Relaxed crystal structures

CsYbI3 (Pnma), relaxed in r2SCAN:
{"group": "Pnma", "cell": {"a": 8.725, "b": 12.304, "c": 8.537}, "sites": [["Cs", "4c", 0.0534, 0.25, 0.4843], ["Yb", "4a", 0, 0, 0], ["I", "4c", 0.4984, 0.25, 0.5576], ["I", "8d", 0.2072, 0.5291, 0.7057]]}

TlPbI3 (Cmcm), relaxed in r2SCAN:
{"group": "Cmcm", "cell": {"a": 4.66, "b": 15.226, "c": 11.902}, "sites": [["Tl", "4c", 0, 0.2494, 0.25], ["Pb", "4a", 0, 0, 0], ["I", "4c", 0, 0.9189, 0.25], ["I", "8f", 0, 0.6416, 0.0581]]}

PbAuI3 (C2/m), relaxed in r2SCAN:
{"group": "C2/m", "cell": {"a": 19.986, "b": 4.63, "c": 9.055, "beta": 102.87}, "sites": [["Au", "4i", 0.0462, 0, 0.8951], ["Pb", "4i", 0.3333, 0, 0.6718], ["I", "4i", 0.1737, 0, 0.0823], ["I", "4i", 0.4998, 0, 0.7493], ["I", "4i", 0.1655, 0, 0.5822]]}

AgPbI3 (C2/m), relaxed in r2SCAN:
{"group": "C2/m", "cell": {"a": 19.722, "b": 4.73, "c": 8.922, "beta": 100.04}, "sites": [["Ag", "4i", 0.0724, 0, 0.8342], ["Pb", "4i", 0.3384, 0, 0.6726], ["I", "4i", 0.1761, 0, 0.0911], ["I", "4i", 0.5006, 0, 0.7483], ["I", "4i", 0.1658, 0, 0.5892]]}

TlPbI3 (R-3), relaxed in r2SCAN:
{"group": "R-3", "cell": {"a": 8.339, "c": 23.536}, "sites": [["Tl", "6c", 0, 0, 0.3514], ["Pb", "6c", 0, 0, 0.1635], ["I", "18f", 0.3231, 0.031, 0.2471]]}

TlYbI3 (R-3), relaxed in r2SCAN:
{"group": "R-3", "cell": {"a": 8.075, "c": 25.622}, "sites": [["Tl", "3a", 0, 0, 0], ["Tl", "3b", 0, 0, 0.5], ["Yb", "6c", 0, 0, 0.3316], ["I", "18f", 0.3656, -0.0031, 0.071]]}

RbHgI3 (R-3), relaxed in r2SCAN:
{"group": "R-3", "cell": {"a": 8.039, "c": 27.116}, "sites": [["Rb", "3a", 0, 0, 0], ["Rb", "3b", 0, 0, 0.5], ["Hg", "6c", 0, 0, 0.3393], ["I", "18f", 0.3873, 0.0041, 0.0664]]}

RbHgI3 (P-1), relaxed in r2SCAN:
{"group": "P-1", "cell": {"a": 8.611, "b": 10.443, "c": 10.118, "alpha": 60.97, "beta": 86.29, "gamma": 122.86}, "sites": [["Rb", "1d", 0.5, 0, 0], ["Rb", "1b", 0, 0, 0.5], ["Hg", "2i", 0.1516, 0.237, -0.0163], ["I", "2i", 0.0157, 0.8345, 0.2489], ["I", "2i", 0.8609, 0.1985, 0.1658], ["I", "2i", 0.4381, 0.5487, 0.1834]]}
